Relaxed structures: Pnma PtSi(100) on P63mc MoN(10-10)

3 cells of PtSi(100) on 2 of MoN(10-10), with [001] along [1-210]; the film is strained by +4.2% and −3.3% in the plane and −0.4% along its normal. The learned potential PET-MAD placed the film on the substrate, for up to three pairs of terminations. DFT then relaxed up to 6 Å on each side of the interface, with the rest of the substrate held and the rest of the film rigid, and the same atoms of each slab alone.

The interface (48 Mo, 48 N, 30 Pt and 30 Si atoms), relaxed in r2SCAN+rVV10:
156
Lattice="0 5.7333 0 -11.2741 0 0 0 0 40.96" pbc="T T F"
N -7.06 1.425 6.587
N -1.423 1.425 6.587
N -7.063 4.296 6.588
N -1.426 4.296 6.588
Mo -5.735 2.867 7.322
Mo -0.098 2.867 7.322
Mo -8.331 5.731 7.289
Mo -2.694 5.731 7.289
Mo -8.387 2.859 7.373
Mo -2.75 2.859 7.373
Mo -5.696 5.729 7.374
Mo -0.059 5.729 7.374
N -9.87 1.426 7.803
N -4.233 1.426 7.803
N -9.867 4.297 7.801
N -4.23 4.297 7.801
N -6.998 2.859 8.904
N -1.361 2.859 8.904
N -7.123 5.726 8.89
N -1.486 5.726 8.89
Mo -11.247 1.347 9.626
Mo -5.61 1.347 9.626
Mo -11.247 4.372 9.624
Mo -5.61 4.372 9.624
Mo -8.489 1.515 9.684
Mo -2.852 1.515 9.684
Mo -8.488 4.21 9.686
Mo -2.85 4.21 9.686
N -9.973 2.862 10.496
N -4.336 2.862 10.496
N -9.825 5.728 10.498
N -4.188 5.728 10.498
N -7.016 1.433 11.314
N -1.379 1.433 11.314
N -7.018 4.3 11.313
N -1.381 4.3 11.313
Mo -8.446 2.867 12.035
Mo -2.809 2.867 12.035
Mo -8.481 0 12.169
Mo -5.662 0 12.169
Mo -2.844 0 12.169
Mo -0.025 0 12.169
Mo -11.264 2.867 12.303
Mo -5.627 2.867 12.303
N -9.818 1.432 12.996
N -4.181 1.432 12.996
N -9.818 4.301 12.996
N -4.181 4.301 12.996
N -7 0 13.823
N -1.363 0 13.823
N -7.177 2.867 13.824
N -1.54 2.867 13.824
Mo -11.264 1.549 14.585
Mo -5.627 1.549 14.585
Mo -11.264 4.184 14.585
Mo -5.627 4.184 14.585
Mo -8.446 1.318 14.719
Mo -2.809 1.318 14.719
Mo -8.446 4.416 14.719
Mo -2.809 4.416 14.719
N -9.825 2.863 15.487
N -4.181 2.867 15.498
N -9.984 5.728 15.5
N -4.361 5.727 15.472
N -6.959 1.433 16.306
N -1.32 1.416 16.321
N -7.026 4.289 16.308
N -1.408 4.28 16.3
Mo -2.813 0.048 17.02
Mo -8.451 0.06 17.087
Mo -8.48 2.812 17.114
Mo -2.819 2.759 17.113
Mo -5.643 2.926 17.189
Mo -0.037 2.93 17.192
Mo -0.013 5.641 17.287
Mo -5.624 5.657 17.256
N -9.896 1.426 17.935
N -4.215 1.412 17.923
N -9.819 4.291 17.942
N -4.102 4.274 17.981
N -7.003 2.85 18.821
N -1.569 5.701 18.751
N -1.385 2.878 18.88
N -7.107 5.723 18.876
Mo -5.605 1.415 19.413
Mo -0.023 1.356 19.509
Mo -8.517 1.594 19.476
Mo -8.477 4.135 19.494
Mo -5.625 4.307 19.464
Mo -2.849 1.589 19.587
Mo -0.033 4.393 19.628
Mo -2.826 4.129 19.817
N -9.713 0.011 20.214
N -4.256 0.01 20.253
N -9.943 2.84 20.295
N -4.376 2.795 20.408
Si -1.345 5.582 21.499
Si -9.006 5.61 21.786
Si -4.931 5.636 21.841
Pt -6.949 4.436 22.194
Pt -8.771 2.188 22.332
Pt -1.331 2.081 22.373
Pt -5.032 2.243 22.411
Pt -10.858 4.343 22.603
Pt -3.068 4.356 22.622
Si -6.968 1.003 23.243
Si -10.747 0.966 23.392
Si -3.188 0.96 23.422
Si -9.041 3.773 24.226
Si -5.315 3.834 24.247
Si -1.448 3.754 24.304
Pt -7.255 5.117 25.088
Pt -1.658 1.547 25.323
Pt -9.188 1.563 25.301
Pt -5.418 1.567 25.25
Pt -10.966 5.109 25.303
Pt -3.496 5.083 25.281
Si -10.989 2.804 26.21
Si -7.241 2.838 26.164
Si -3.497 2.792 26.199
Si -8.921 5.645 27.067
Si -5.163 5.645 27.067
Si -1.405 5.645 27.067
Pt -10.8 4.396 28.002
Pt -7.042 4.396 28.002
Pt -3.284 4.396 28.002
Pt -8.923 2.204 28.075
Pt -5.165 2.204 28.075
Pt -1.407 2.204 28.075
Si -10.802 0.956 29.009
Si -7.044 0.956 29.009
Si -3.286 0.956 29.009
Si -8.931 3.771 29.912
Si -5.172 3.771 29.912
Si -1.414 3.771 29.912
Pt -10.811 5.031 30.753
Pt -7.053 5.031 30.753
Pt -3.295 5.031 30.753
Pt -8.928 1.478 30.859
Pt -5.17 1.478 30.859
Pt -1.411 1.478 30.859
Si -10.805 2.773 31.858
Si -7.047 2.773 31.858
Si -3.288 2.773 31.858
Si -8.929 5.682 32.779
Si -5.171 5.682 32.779
Si -1.413 5.682 32.779
Pt -10.809 4.494 33.567
Pt -7.051 4.494 33.567
Pt -3.293 4.494 33.567
Pt -8.934 2.232 33.665
Pt -5.176 2.232 33.665
Pt -1.418 2.232 33.665
Si -10.812 1.021 34.423
Si -7.054 1.021 34.423
Si -3.296 1.021 34.423

The strained slab of Pnma PtSi(100) alone (30 Pt and 30 Si atoms), relaxed in r2SCAN+rVV10:
60
Lattice="0 5.7333 0 -11.2741 0 0 0 0 25.92" pbc="T T F"
Si -9.107 5.651 6.481
Si -5.349 5.652 6.481
Si -1.591 5.651 6.481
Pt -11.006 4.444 7.263
Pt -7.248 4.444 7.263
Pt -3.49 4.444 7.263
Pt -9.062 2.134 7.458
Pt -5.304 2.134 7.458
Pt -1.546 2.134 7.459
Si -10.924 0.947 8.228
Si -7.166 0.947 8.228
Si -3.408 0.947 8.228
Si -8.766 3.874 9.146
Si -5.008 3.874 9.146
Si -1.25 3.874 9.146
Pt -10.548 5.174 10.118
Pt -6.79 5.174 10.118
Pt -3.032 5.174 10.118
Pt -8.627 1.626 10.264
Pt -4.869 1.626 10.264
Pt -1.111 1.626 10.264
Si -10.568 2.9 11.084
Si -6.809 2.9 11.084
Si -3.051 2.9 11.083
Si -8.9 5.705 11.991
Si -5.142 5.705 11.991
Si -1.384 5.705 11.991
Pt -10.778 4.457 12.926
Pt -7.02 4.457 12.926
Pt -3.262 4.457 12.926
Pt -8.901 2.265 12.998
Pt -5.143 2.265 12.998
Pt -1.385 2.265 12.998
Si -10.78 1.017 13.933
Si -7.022 1.017 13.933
Si -3.264 1.017 13.933
Si -8.909 3.831 14.836
Si -5.151 3.831 14.836
Si -1.393 3.831 14.836
Pt -10.79 5.092 15.677
Pt -7.032 5.092 15.677
Pt -3.274 5.092 15.677
Pt -8.906 1.538 15.783
Pt -5.148 1.538 15.783
Pt -1.39 1.538 15.783
Si -10.783 2.833 16.782
Si -7.025 2.833 16.782
Si -3.267 2.833 16.782
Si -8.907 0.009 17.703
Si -5.149 0.009 17.703
Si -1.391 0.009 17.703
Pt -10.787 4.555 18.491
Pt -7.029 4.555 18.491
Pt -3.271 4.555 18.491
Pt -8.912 2.292 18.589
Pt -5.154 2.292 18.589
Pt -1.396 2.292 18.589
Si -10.79 1.082 19.347
Si -7.032 1.082 19.347
Si -3.274 1.082 19.347

The interface (48 Mo, 48 N, 30 Pt and 30 Si atoms), relaxed in r2SCAN+rVV10:
156
Lattice="0 5.7333 0 -11.2741 0 0 0 0 40.96" pbc="T T F"
N -7.014 2.861 6.593
N -1.377 2.861 6.593
N -7.052 5.728 6.582
N -1.415 5.728 6.582
Mo -5.728 1.385 7.334
Mo -0.091 1.385 7.334
Mo -8.378 1.468 7.346
Mo -2.741 1.468 7.346
Mo -8.378 4.26 7.346
Mo -5.729 4.346 7.333
Mo -2.741 4.26 7.346
Mo -0.092 4.346 7.333
N -9.884 2.864 7.81
N -4.247 2.864 7.81
N -9.837 5.729 7.815
N -4.2 5.729 7.815
N -7.039 1.429 8.897
N -1.402 1.429 8.897
N -7.03 4.292 8.896
N -1.393 4.292 8.896
Mo -11.228 0.001 9.628
Mo -5.591 0.001 9.628
Mo -8.492 2.87 9.594
Mo -2.855 2.87 9.594
Mo -8.475 5.723 9.631
Mo -2.838 5.723 9.631
Mo -11.253 2.856 9.71
Mo -5.616 2.856 9.71
N -9.825 1.425 10.5
N -4.188 1.425 10.5
N -9.836 4.301 10.501
N -4.199 4.301 10.501
N -7.163 2.866 11.323
N -1.526 2.866 11.323
N -6.988 5.732 11.31
N -1.351 5.732 11.31
Mo -11.264 1.549 12.105
Mo -5.627 1.549 12.105
Mo -11.264 4.184 12.105
Mo -5.627 4.184 12.105
Mo -8.446 1.318 12.239
Mo -2.809 1.318 12.239
Mo -8.446 4.416 12.239
Mo -2.809 4.416 12.239
N -9.996 0 13
N -4.359 0 13
N -9.818 2.867 13.001
N -4.181 2.867 13.001
N -7 1.435 13.828
N -1.363 1.435 13.828
N -7 4.299 13.828
N -1.363 4.299 13.828
Mo -8.446 0 14.521
Mo -2.809 0 14.521
Mo -8.481 2.867 14.655
Mo -5.662 2.867 14.655
Mo -2.844 2.867 14.655
Mo -0.025 2.867 14.655
Mo -11.264 0 14.789
Mo -5.627 0 14.789
N -9.803 1.437 15.494
N -4.198 1.446 15.487
N -9.824 4.292 15.502
N -4.168 4.293 15.487
N -7.169 0.003 16.325
N -1.531 0.007 16.307
N -7.003 2.873 16.305
N -1.384 2.871 16.311
Mo -5.639 1.321 17.088
Mo -11.25 1.376 17.084
Mo -11.269 4.401 17.126
Mo -5.638 4.409 17.075
Mo -8.417 1.545 17.242
Mo -2.809 1.524 17.201
Mo -2.815 4.21 17.225
Mo -8.431 4.202 17.257
N -9.803 0.01 17.936
N -9.93 2.878 17.946
N -4.21 5.73 17.922
N -4.371 2.856 17.989
N -1.422 1.423 18.799
N -6.904 4.266 18.768
N -7.029 1.448 18.887
N -1.369 4.297 18.91
Mo -2.842 0.032 19.419
Mo -11.199 0.152 19.467
Mo -11.247 2.719 19.52
Mo -2.824 2.84 19.459
Mo -8.428 5.68 19.522
Mo -5.595 0.118 19.582
Mo -8.427 2.958 19.624
Mo -5.616 2.701 19.84
N -9.993 4.319 20.217
N -9.794 1.409 20.319
N -4.146 4.305 20.25
N -4.087 1.357 20.421
Si -7.071 4.148 21.488
Si -10.691 4.182 21.792
Si -3.479 4.215 21.843
Pt -1.473 3.007 22.204
Pt -7.088 0.658 22.339
Pt -10.906 0.77 22.322
Pt -3.385 0.815 22.418
Pt -8.835 2.924 22.607
Pt -5.346 2.931 22.63
Si -1.437 5.315 23.248
Si -8.931 5.272 23.39
Si -5.237 5.27 23.414
Si -10.635 2.342 24.234
Si -3.087 2.41 24.248
Si -6.959 2.317 24.299
Pt -1.143 3.691 25.094
Pt -10.483 0.132 25.301
Pt -6.738 0.12 25.321
Pt -2.976 0.143 25.256
Pt -8.702 3.68 25.306
Pt -4.903 3.658 25.283
Si -8.683 1.374 26.212
Si -4.902 1.367 26.198
Si -1.153 1.411 26.167
Si -10.747 4.217 27.07
Si -6.989 4.217 27.07
Si -3.231 4.217 27.07
Pt -8.867 2.969 28.004
Pt -5.109 2.969 28.004
Pt -1.351 2.969 28.004
Pt -10.748 0.777 28.077
Pt -6.99 0.777 28.077
Pt -3.232 0.777 28.077
Si -8.869 5.263 29.012
Si -5.111 5.263 29.012
Si -1.353 5.263 29.012
Si -10.756 2.344 29.915
Si -6.998 2.344 29.915
Si -3.24 2.344 29.915
Pt -8.879 3.604 30.755
Pt -5.12 3.604 30.755
Pt -1.363 3.604 30.755
Pt -10.753 0.051 30.861
Pt -6.995 0.051 30.861
Pt -3.237 0.051 30.861
Si -8.872 1.345 31.861
Si -5.114 1.345 31.861
Si -1.356 1.345 31.861
Si -10.754 4.255 32.781
Si -6.996 4.255 32.781
Si -3.238 4.255 32.781
Pt -8.876 3.067 33.569
Pt -5.118 3.067 33.569
Pt -1.36 3.067 33.569
Pt -10.759 0.805 33.667
Pt -7.001 0.805 33.667
Pt -3.243 0.805 33.667
Si -8.879 5.327 34.425
Si -5.121 5.327 34.425
Si -1.363 5.327 34.425
